Relaxed structures from a DFT study of Al(C2H5)Cl adsorbed on Al-terminated RuAl(100)

They can include metastable forms and reference structures, such as a clean host or a free molecule. Learned potentials proposed many of the starting structures, and made any amorphous part.

A slab (Al49C2ClH5Ru36), relaxed in rev-vdW-DF2 with the first 48 atoms held:
93
Lattice="10.7907 0 0 -4.1503 9.9606 0 0 0 27.5" pbc="T T F"
Al 0 0 6
Al 4.15 0.83 6
Al 8.3 1.66 6
Al 1.66 2.49 6
Al 5.81 3.32 6
Al -0.83 4.15 6
Al 3.32 4.98 6
Al 7.471 5.81 6
Al 0.83 6.64 6
Al 4.98 7.471 6
Al -1.66 8.3 6
Al 2.49 9.131 6
Ru 2.075 0.415 7.496
Ru 6.225 1.245 7.496
Ru -0.415 2.075 7.496
Ru 3.735 2.905 7.496
Ru 7.886 3.735 7.496
Ru 1.245 4.565 7.496
Ru 5.395 5.395 7.496
Ru -1.245 6.225 7.496
Ru 2.905 7.056 7.496
Ru 7.055 7.886 7.496
Ru 0.415 8.716 7.496
Ru 4.565 9.546 7.496
Al 0 0 8.993
Al 4.15 0.83 8.993
Al 8.3 1.66 8.993
Al 1.66 2.49 8.993
Al 5.81 3.32 8.993
Al -0.83 4.15 8.993
Al 3.32 4.98 8.993
Al 7.471 5.81 8.993
Al 0.83 6.64 8.993
Al 4.98 7.471 8.993
Al -1.66 8.3 8.993
Al 2.49 9.131 8.993
Ru 2.075 0.415 10.489
Ru 6.225 1.245 10.489
Ru -0.415 2.075 10.489
Ru 3.735 2.905 10.489
Ru 7.886 3.735 10.489
Ru 1.245 4.565 10.489
Ru 5.395 5.395 10.489
Ru -1.245 6.225 10.489
Ru 2.905 7.056 10.489
Ru 7.055 7.886 10.489
Ru 0.415 8.716 10.489
Ru 4.565 9.546 10.489
Al 3.323 4.965 11.949
Al 4.176 0.831 11.983
Al 8.278 1.661 12
Al 1.664 2.495 11.954
Al 5.821 3.298 11.993
Al -0.83 4.146 11.959
Al 7.473 5.804 11.959
Al 0.829 6.641 11.954
Al 4.98 7.491 11.954
Al -1.66 8.297 11.953
Al 2.485 9.155 11.993
Al 6.624 9.958 11.952
Ru 2.049 0.406 13.485
Ru -0.401 2.077 13.52
Ru 3.756 2.889 13.512
Ru 7.887 3.713 13.531
Ru 1.256 4.566 13.519
Ru 5.389 5.425 13.498
Ru -1.241 6.228 13.504
Ru 2.912 7.028 13.495
Ru 7.053 7.883 13.525
Ru 0.424 8.725 13.518
Ru 4.543 9.577 13.522
Ru 6.239 1.246 14.103
Al 3.967 0.79 14.823
Al 1.667 2.497 14.774
Al -0.823 4.166 14.77
Al 3.321 4.957 14.779
Al 7.486 5.801 14.773
Al 0.822 6.638 14.777
Al 4.981 7.506 14.775
Al -1.659 8.291 14.775
Al 6.629 9.946 14.771
Al 5.787 3.506 14.851
Al 2.531 8.943 14.861
Al 8.499 1.708 14.97
Al 6.219 1.225 16.532
Cl 8.304 1.664 17.425
H 4.053 0.675 17.824
H 4.254 3.209 17.958
C 5.011 1.153 18.102
C 4.747 2.55 18.692
H 5.464 0.492 18.863
H 5.683 3.044 18.998
H 4.095 2.507 19.579

A slab (Al49C2ClH5Ru36), relaxed in rev-vdW-DF2 with the first 48 atoms held:
93
Lattice="10.7907 0 0 -4.1503 9.9606 0 0 0 27.5" pbc="T T F"
Al 0 0 6
Al 4.15 0.83 6
Al 8.3 1.66 6
Al 1.66 2.49 6
Al 5.81 3.32 6
Al -0.83 4.15 6
Al 3.32 4.98 6
Al 7.471 5.81 6
Al 0.83 6.64 6
Al 4.98 7.471 6
Al -1.66 8.3 6
Al 2.49 9.131 6
Ru 2.075 0.415 7.496
Ru 6.225 1.245 7.496
Ru -0.415 2.075 7.496
Ru 3.735 2.905 7.496
Ru 7.886 3.735 7.496
Ru 1.245 4.565 7.496
Ru 5.395 5.395 7.496
Ru -1.245 6.225 7.496
Ru 2.905 7.056 7.496
Ru 7.055 7.886 7.496
Ru 0.415 8.716 7.496
Ru 4.565 9.546 7.496
Al 0 0 8.993
Al 4.15 0.83 8.993
Al 8.3 1.66 8.993
Al 1.66 2.49 8.993
Al 5.81 3.32 8.993
Al -0.83 4.15 8.993
Al 3.32 4.98 8.993
Al 7.471 5.81 8.993
Al 0.83 6.64 8.993
Al 4.98 7.471 8.993
Al -1.66 8.3 8.993
Al 2.49 9.131 8.993
Ru 2.075 0.415 10.489
Ru 6.225 1.245 10.489
Ru -0.415 2.075 10.489
Ru 3.735 2.905 10.489
Ru 7.886 3.735 10.489
Ru 1.245 4.565 10.489
Ru 5.395 5.395 10.489
Ru -1.245 6.225 10.489
Ru 2.905 7.056 10.489
Ru 7.055 7.886 10.489
Ru 0.415 8.716 10.489
Ru 4.565 9.546 10.489
Al -0.845 4.148 11.95
Al 4.147 0.83 11.952
Al 8.303 1.668 11.952
Al 1.662 2.491 11.954
Al 5.801 3.345 11.983
Al 3.344 4.986 11.995
Al 7.446 5.812 11.996
Al 0.85 6.647 11.954
Al 4.99 7.448 12.002
Al -1.669 8.3 11.959
Al 2.494 9.113 11.951
Al 6.638 9.958 11.957
Ru 2.075 0.419 13.501
Ru 6.226 1.22 13.481
Ru -0.418 2.086 13.516
Ru 3.741 2.92 13.523
Ru 7.86 3.751 13.516
Ru 1.218 4.562 13.498
Ru -1.216 6.232 13.499
Ru 2.946 7.046 13.527
Ru 7.033 7.873 13.536
Ru 0.413 8.711 13.52
Ru 4.563 9.56 13.511
Ru 5.394 5.41 14.159
Al 0.011 0.013 14.766
Al 4.142 0.825 14.769
Al 8.304 1.664 14.767
Al 1.66 2.48 14.777
Al 5.842 3.133 14.829
Al -0.852 4.141 14.781
Al 0.863 6.657 14.775
Al -1.675 8.313 14.773
Al 2.48 9.121 14.766
Al 3.129 4.944 14.869
Al 7.662 5.86 14.87
Al 4.943 7.689 14.978
Al 5.388 5.439 16.581
Cl 4.959 7.577 17.405
H 5.122 2.384 17.652
H 6.859 2.757 17.675
C 5.904 2.941 18.196
C 5.582 4.437 18.28
H 4.643 4.597 18.843
H 6.358 4.965 18.865
H 5.991 2.474 19.191

A slab (Al49C2ClH5Ru36), relaxed in rev-vdW-DF2 with the first 48 atoms held:
93
Lattice="10.7907 0 0 -4.1503 9.9606 0 0 0 27.5" pbc="T T F"
Al 0 0 6
Al 4.15 0.83 6
Al 8.3 1.66 6
Al 1.66 2.49 6
Al 5.81 3.32 6
Al -0.83 4.15 6
Al 3.32 4.98 6
Al 7.471 5.81 6
Al 0.83 6.64 6
Al 4.98 7.471 6
Al -1.66 8.3 6
Al 2.49 9.131 6
Ru 2.075 0.415 7.496
Ru 6.225 1.245 7.496
Ru -0.415 2.075 7.496
Ru 3.735 2.905 7.496
Ru 7.886 3.735 7.496
Ru 1.245 4.565 7.496
Ru 5.395 5.395 7.496
Ru -1.245 6.225 7.496
Ru 2.905 7.056 7.496
Ru 7.055 7.886 7.496
Ru 0.415 8.716 7.496
Ru 4.565 9.546 7.496
Al 0 0 8.993
Al 4.15 0.83 8.993
Al 8.3 1.66 8.993
Al 1.66 2.49 8.993
Al 5.81 3.32 8.993
Al -0.83 4.15 8.993
Al 3.32 4.98 8.993
Al 7.471 5.81 8.993
Al 0.83 6.64 8.993
Al 4.98 7.471 8.993
Al -1.66 8.3 8.993
Al 2.49 9.131 8.993
Ru 2.075 0.415 10.489
Ru 6.225 1.245 10.489
Ru -0.415 2.075 10.489
Ru 3.735 2.905 10.489
Ru 7.886 3.735 10.489
Ru 1.245 4.565 10.489
Ru 5.395 5.395 10.489
Ru -1.245 6.225 10.489
Ru 2.905 7.056 10.489
Ru 7.055 7.886 10.489
Ru 0.415 8.716 10.489
Ru 4.565 9.546 10.489
Al 6.643 9.946 11.949
Al 4.154 0.823 11.959
Al 8.3 1.661 11.954
Al 1.659 2.511 11.953
Al 5.811 3.317 11.953
Al -0.835 4.175 11.991
Al 3.304 4.978 11.952
Al 7.497 5.812 11.983
Al 0.807 6.641 12
Al 4.984 7.475 11.953
Al -1.649 8.278 11.995
Al 2.49 9.127 11.959
Ru 2.07 0.445 13.497
Ru 6.229 1.246 13.503
Ru -0.408 2.048 13.497
Ru 3.733 2.902 13.525
Ru 7.895 3.744 13.519
Ru 1.224 4.597 13.521
Ru 5.37 5.387 13.484
Ru 2.92 7.058 13.52
Ru 7.076 7.869 13.512
Ru 0.415 8.692 13.531
Ru 4.577 9.546 13.519
Ru -1.232 6.231 14.104
Al 4.167 0.82 14.773
Al 8.292 1.657 14.776
Al 1.661 2.526 14.775
Al 5.813 3.31 14.775
Al 3.311 4.966 14.77
Al 7.289 5.766 14.823
Al 4.987 7.476 14.774
Al 2.497 9.146 14.77
Al 6.642 9.937 14.78
Al -0.789 3.97 14.85
Al -1.686 8.493 14.863
Al 1.031 6.686 14.97
Al -1.253 6.239 16.534
Cl 0.844 6.642 17.42
H 7.341 5.853 17.836
H 8.604 3.647 18.032
C -2.379 5.834 18.114
C 8.765 4.474 18.744
H -2.25 6.645 18.854
H -0.971 4.435 19.057
H 8.151 4.259 19.634

A slab (Al49C2ClH5Ru36), relaxed in rev-vdW-DF2 with the first 48 atoms held:
93
Lattice="10.7907 0 0 -4.1503 9.9606 0 0 0 27.5" pbc="T T F"
Al 0 0 6
Al 4.15 0.83 6
Al 8.3 1.66 6
Al 1.66 2.49 6
Al 5.81 3.32 6
Al -0.83 4.15 6
Al 3.32 4.98 6
Al 7.471 5.81 6
Al 0.83 6.64 6
Al 4.98 7.471 6
Al -1.66 8.3 6
Al 2.49 9.131 6
Ru 2.075 0.415 7.496
Ru 6.225 1.245 7.496
Ru -0.415 2.075 7.496
Ru 3.735 2.905 7.496
Ru 7.886 3.735 7.496
Ru 1.245 4.565 7.496
Ru 5.395 5.395 7.496
Ru -1.245 6.225 7.496
Ru 2.905 7.056 7.496
Ru 7.055 7.886 7.496
Ru 0.415 8.716 7.496
Ru 4.565 9.546 7.496
Al 0 0 8.993
Al 4.15 0.83 8.993
Al 8.3 1.66 8.993
Al 1.66 2.49 8.993
Al 5.81 3.32 8.993
Al -0.83 4.15 8.993
Al 3.32 4.98 8.993
Al 7.471 5.81 8.993
Al 0.83 6.64 8.993
Al 4.98 7.471 8.993
Al -1.66 8.3 8.993
Al 2.49 9.131 8.993
Ru 2.075 0.415 10.489
Ru 6.225 1.245 10.489
Ru -0.415 2.075 10.489
Ru 3.735 2.905 10.489
Ru 7.886 3.735 10.489
Ru 1.245 4.565 10.489
Ru 5.395 5.395 10.489
Ru -1.245 6.225 10.489
Ru 2.905 7.056 10.489
Ru 7.055 7.886 10.489
Ru 0.415 8.716 10.489
Ru 4.565 9.546 10.489
Al 4.983 7.456 11.949
Al -0.001 0.021 11.953
Al 4.15 0.826 11.953
Al 8.296 1.684 11.991
Al 1.644 2.488 11.952
Al 5.837 3.321 11.983
Al -0.853 4.151 12
Al 3.323 4.985 11.953
Al 7.482 5.788 11.994
Al 0.83 6.636 11.959
Al -1.657 8.293 11.959
Al 2.49 9.131 11.954
Ru 2.073 0.412 13.525
Ru 6.234 1.254 13.519
Ru -0.436 2.107 13.521
Ru 3.71 2.896 13.484
Ru 1.259 4.568 13.52
Ru 5.416 5.378 13.512
Ru -1.245 6.202 13.531
Ru 2.916 7.056 13.519
Ru 7.05 7.915 13.497
Ru 0.418 8.717 13.503
Ru 4.573 9.519 13.497
Ru 7.898 3.741 14.102
Al 0.001 0.036 14.775
Al 4.152 0.82 14.775
Al 8.342 1.48 14.849
Al 1.65 2.476 14.771
Al 5.629 3.276 14.822
Al 3.327 4.986 14.774
Al 0.836 6.655 14.771
Al 4.982 7.447 14.78
Al -1.644 8.29 14.773
Al 2.482 9.127 14.776
Al 7.444 6.003 14.863
Al -0.63 4.195 14.97
Al 7.874 3.749 16.532
Cl -0.822 4.148 17.422
H 5.667 3.392 17.826
H 6.862 1.146 17.963
C 6.737 3.335 18.103
C 7.049 1.949 18.696
H 6.889 4.122 18.863
H 8.103 1.869 19.006
H 6.431 1.73 19.582

A slab (Al49C2ClH5Ru36), relaxed in rev-vdW-DF2 with the first 48 atoms held:
93
Lattice="10.7907 0 0 -4.1503 9.9606 0 0 0 27.5" pbc="T T F"
Al 0 0 6
Al 4.15 0.83 6
Al 8.3 1.66 6
Al 1.66 2.49 6
Al 5.81 3.32 6
Al -0.83 4.15 6
Al 3.32 4.98 6
Al 7.471 5.81 6
Al 0.83 6.64 6
Al 4.98 7.471 6
Al -1.66 8.3 6
Al 2.49 9.131 6
Ru 2.075 0.415 7.496
Ru 6.225 1.245 7.496
Ru -0.415 2.075 7.496
Ru 3.735 2.905 7.496
Ru 7.886 3.735 7.496
Ru 1.245 4.565 7.496
Ru 5.395 5.395 7.496
Ru -1.245 6.225 7.496
Ru 2.905 7.056 7.496
Ru 7.055 7.886 7.496
Ru 0.415 8.716 7.496
Ru 4.565 9.546 7.496
Al 0 0 8.993
Al 4.15 0.83 8.993
Al 8.3 1.66 8.993
Al 1.66 2.49 8.993
Al 5.81 3.32 8.993
Al -0.83 4.15 8.993
Al 3.32 4.98 8.993
Al 7.471 5.81 8.993
Al 0.83 6.64 8.993
Al 4.98 7.471 8.993
Al -1.66 8.3 8.993
Al 2.49 9.131 8.993
Ru 2.075 0.415 10.489
Ru 6.225 1.245 10.489
Ru -0.415 2.075 10.489
Ru 3.735 2.905 10.489
Ru 7.886 3.735 10.489
Ru 1.245 4.565 10.489
Ru 5.395 5.395 10.489
Ru -1.245 6.225 10.489
Ru 2.905 7.056 10.489
Ru 7.055 7.886 10.489
Ru 0.415 8.716 10.489
Ru 4.565 9.546 10.489
Al -0.002 0.004 11.972
Al 4.153 0.829 11.961
Al 8.3 1.687 12
Al 1.649 2.484 11.967
Al 5.843 3.324 11.979
Al -0.846 4.144 12.003
Al 3.316 4.979 11.954
Al 7.482 5.786 12
Al 0.815 6.635 11.967
Al 4.98 7.486 11.962
Al -1.662 8.287 11.97
Al 2.494 9.135 11.965
Ru 2.086 0.403 13.523
Ru 6.234 1.251 13.515
Ru -0.426 2.074 13.542
Ru 3.736 2.902 13.499
Ru 1.256 4.564 13.518
Ru 5.393 5.405 13.48
Ru -1.265 6.2 13.545
Ru 2.901 7.056 13.51
Ru 7.051 7.883 13.522
Ru 0.414 8.716 13.509
Ru 4.562 9.559 13.536
Ru 7.919 3.734 13.699
Al 0.003 0.008 14.787
Al 4.169 0.831 14.785
Al 1.664 2.476 14.769
Al 5.769 3.34 14.783
Al 3.334 4.982 14.775
Al 0.819 6.641 14.762
Al 4.968 7.471 14.781
Al -1.657 8.276 14.788
Al 2.481 9.133 14.781
Al 8.295 1.612 14.933
Al -0.71 4.151 14.938
Al 7.393 5.893 14.949
Al 8.083 4.107 16.626
H 0.262 3.688 16.961
H 0.557 6.104 17.144
C -0.646 4.271 17.237
Cl 7.986 1.813 17.309
C -0.225 5.642 17.779
H -1.066 6.351 17.815
H -1.013 3.65 18.077
H 0.21 5.568 18.788
